Relaxed surfaces of Zn2SiGeAs4 (I-4)

Miller indices refer to the conventional cell with roughly a = 5.7 Å, c = 11.1 Å. A slab's termination, or an adsorbate's site, needn't be the most stable one. Unless it was free, the lattice is the bulk crystal's, which may come from another functional.

A (110) slab (12 As, 3 Ge, 3 Si and 6 Zn atoms), relaxed in r2SCAN with the first 8 atoms held:
24
Lattice="6.8178 0 0 -2.1526 6.4691 0 0 0 23.9659" pbc="T T F"
Zn 0 0 10.962
As 0.098 2.451 10.958
Si 2.333 3.235 10.962
As 2.37 5.602 10.966
As 3.428 2.439 12.904
Ge 3.409 0 12.956
Zn -1.076 3.235 12.956
As -1.052 5.68 13.008
As 2.327 5.794 6.609
As -0.137 2.417 6.876
Si 6.405 0.151 7.446
Zn 2.036 3.52 7.398
Zn 1.382 6.444 8.847
As -0.996 5.704 8.894
As 3.44 2.428 9.039
Ge 5.73 3.261 8.958
As 2.441 5.678 14.935
Si 0.005 0.013 14.966
As 0.102 2.386 14.976
Zn 2.45 3.215 15.057
Zn 3.122 0.303 16.51
Ge 5.333 3.359 16.491
As -1.222 5.724 16.993
As 3.321 2.558 17.325

A (100) slab (16 As, 4 Ge, 4 Si and 8 Zn atoms), relaxed in r2SCAN:
32
Lattice="5.6397 0 0 0 11.0597 0 0 0 25.1521" pbc="T T F"
As 4.525 10.436 6.9
As 0.763 1.102 7.016
Si 2.746 0.16 8.384
Ge 5.18 2.883 8.398
Zn 5.289 8.793 8.501
Zn 3.429 4.708 8.715
As 1.301 4.041 9.723
As 4.34 6.833 9.676
As 1.549 9.641 9.693
As 4.046 1.38 9.924
Si 0.099 5.519 11.121
Ge 2.874 8.209 11.139
Zn 5.621 10.999 11.097
Zn 2.702 2.793 11.296
As 4.284 4.179 12.537
As 1.46 6.826 12.518
As 1.36 1.296 12.635
As 4.175 9.709 12.615
Zn 0.117 8.323 13.856
Ge 5.586 2.679 14.013
Si 2.721 11.049 14.031
Zn 2.838 5.469 14.055
As 4.414 6.91 15.228
As 1.519 9.571 15.429
As 4.119 1.303 15.477
As 1.271 4.111 15.459
Zn 5.03 10.237 16.437
Zn 3.17 3.264 16.651
Si 0.074 5.69 16.769
Ge 3.28 8.413 16.754
As 2.057 6.632 18.136
As 3.934 4.906 18.253

A (102) slab (24 As, 6 Ge, 6 Si and 12 Zn atoms), relaxed in r2SCAN with the first 16 atoms held:
48
Lattice="5.6397 0 0 0 15.7969 0 0 0 23.903" pbc="T T F"
As 4.196 13.753 10.918
As 4.27 1.941 10.963
Si 0 3.872 10.967
As 4.263 5.798 10.974
Zn 0 7.821 10.967
As 4.19 9.791 11.01
Zn 0 11.77 10.967
Ge 0 15.719 10.967
Zn 2.82 1.858 12.941
As 1.376 3.841 12.893
Ge 2.82 5.807 12.941
As 1.45 7.826 12.937
Si 2.82 9.757 12.941
As 1.444 11.683 12.948
Zn 2.82 13.706 12.941
As 1.37 15.676 12.985
As 4.064 2.042 6.655
As 4.199 5.976 6.815
As 3.902 13.818 6.823
As 4.128 9.744 6.913
Zn 5.238 11.907 7.427
Zn 5.178 15.788 7.423
Ge 5.213 3.88 7.462
Si 5.297 7.868 7.584
Zn 2.917 1.883 8.889
Si 2.885 13.79 8.9
As 1.389 3.859 9.048
Zn 2.836 5.83 8.957
As 1.46 7.849 8.983
Ge 2.813 9.895 8.984
As 1.444 11.888 8.985
As 1.453 15.705 8.965
As 4.342 1.794 14.876
As 4.218 5.801 14.949
As 4.201 9.73 14.89
As 4.272 13.686 14.922
Si 5.639 15.592 14.923
Zn 0.031 3.835 14.966
Zn 0.077 7.795 14.999
Ge 0.064 11.685 15.01
Ge 2.495 1.83 16.347
Si 2.405 5.815 16.411
Zn 2.347 9.672 16.501
Zn 2.419 13.564 16.481
As 1.216 15.689 16.95
As 1.403 3.824 17.102
As 1.266 7.574 17.206
As 1.122 11.647 17.159

A (121) slab (20 As, 5 Ge, 5 Si and 10 Zn atoms), relaxed in r2SCAN with the first 14 atoms held:
40
Lattice="6.8178 0 0 0.18 10.4911 0 0 0 25.914" pbc="T T F"
Zn 2.333 4.508 10.952
As 3.564 8.967 11.219
Ge 1.256 8.257 11.567
As 2.234 2.242 11.888
Si 6.818 1.516 12.182
As 1.237 6.021 12.542
Zn 5.741 5.266 12.797
As 6.96 9.816 13.078
Zn 4.665 9.015 13.411
As 5.717 2.983 13.678
Ge 3.409 2.274 14.026
As 4.567 6.749 14.347
Si 2.333 6.023 14.641
As 3.389 0.038 15.001
As 4.327 4.331 7.152
As 3.877 6.828 7.438
As 2.547 0.786 7.801
Si 2.492 3.044 7.924
Zn 1.647 6.813 8.313
Zn 0.45 0.241 8.842
As 1.026 4.539 8.795
Ge 5.599 3.795 9.221
As 6.918 8.323 9.371
Si 4.652 7.407 9.657
As 5.641 1.512 10.078
Zn 3.291 0.733 10.242
As 4.605 5.339 10.747
Zn 1.257 9.852 15.254
As 2.251 3.834 15.548
Zn 6.694 3.134 15.995
As 1.082 7.499 15.997
Ge 5.63 6.69 16.59
As 6.748 0.768 16.823
Si 4.486 0.128 17.127
Zn 3.83 3.536 17.429
Zn 2.746 7.838 17.591
As 5.903 4.633 17.785
As 4.894 8.465 18.2
As 3.401 1.487 18.719
Ge 0.957 1.655 18.86

A (211) slab (20 As, 5 Ge, 5 Si and 10 Zn atoms), relaxed in r2SCAN with the first 14 atoms held:
40
Lattice="6.8178 0 0 -0.18 10.4911 0 0 0 25.922" pbc="T T F"
As 5.586 2.983 10.91
Si 6.638 8.975 11.273
As 4.404 9.698 11.575
Zn 5.562 5.226 11.888
As 3.248 5.942 12.238
Zn 4.485 1.476 12.503
As 2.19 2.28 12.829
Ge 3.229 8.217 13.118
As 0.921 8.966 13.369
Si 2.153 4.468 13.732
As -0.082 5.19 14.034
Zn 1.076 0.718 14.347
As 5.581 1.434 14.697
Zn 6.638 7.459 14.962
As 5.238 4.51 7.164
As 4.245 0.888 7.504
Zn 0.623 3.994 7.723
As 3.088 7.573 8.115
Zn 6.28 0.292 8.353
Ge 5.081 6.519 8.549
Si 4.51 2.846 8.755
As 2.344 3.715 9.25
Zn 3.441 9.698 9.294
As 1.057 10.416 9.827
Zn 2.285 6.113 9.997
As -0.097 6.802 10.301
Ge 1.065 2.225 10.709
As 4.372 8.34 15.2
Ge 5.567 3.681 15.597
As 3.282 4.508 15.821
Si 4.258 10.452 16.245
As 2.161 0.651 16.552
Zn 3.421 6.751 16.771
Zn 1.781 2.998 17.023
As 1.171 7.563 17.026
As 6.434 3.856 17.881
Si 6.379 6.239 17.889
Ge 1.02 9.638 18.394
As 5.271 9.876 18.37
As 4.658 7.464 18.808

A (101) slab (24 As, 6 Ge, 6 Si and 12 Zn atoms), relaxed in r2SCAN with the first 24 atoms held:
48
Lattice="6.8178 0 0 -2.1526 10.2694 0 0 0 29.5977" pbc="T T F"
Zn 4.485 1.06 11.323
Zn 0 6.194 11.323
As 3.389 3.15 11.994
As -1.096 8.284 11.994
Zn 1.076 2.608 12.579
Zn 3.409 7.743 12.579
As -0.098 4.653 13.23
As 2.234 9.788 13.23
Si 4.485 4.157 13.835
Si 0 9.292 13.835
As 1.052 1.027 14.446
As 3.384 6.162 14.446
Ge 5.562 0.571 15.091
Ge 1.076 5.705 15.091
As 4.448 2.662 15.671
As -0.038 7.797 15.671
Zn 2.153 2.119 16.347
Zn 4.485 7.254 16.347
As 1.057 4.209 17.018
As 3.389 9.344 17.018
Zn 5.562 3.668 17.604
Zn 1.076 8.803 17.604
As 2.054 0.578 18.254
As 4.387 5.713 18.254
As 1.59 6.558 7.196
As 2.099 4.207 8.042
Zn -0.647 7.033 7.958
As 4.602 8.853 8.08
Si 2.451 8.099 8.874
As 1.365 10.232 9.211
Si 0.252 3.436 9.286
As 5.58 5.152 9.406
Ge -0.895 9.719 9.962
Ge 3.328 4.716 10.155
As 0.031 1.553 10.588
As 2.286 6.765 10.782
Si 6.681 0.075 18.871
Si 2.172 5.156 18.881
As 5.458 2.032 19.444
As 0.973 7.17 19.486
Ge -1.371 6.805 20.2
Ge 3.282 1.159 20.282
As 2.087 3.449 20.655
Zn 2.196 8.89 20.668
As 4.595 9.056 20.862
Zn -0.348 3.57 21.018
Zn 3.717 4.606 21.841
As -1.052 5.533 22.288
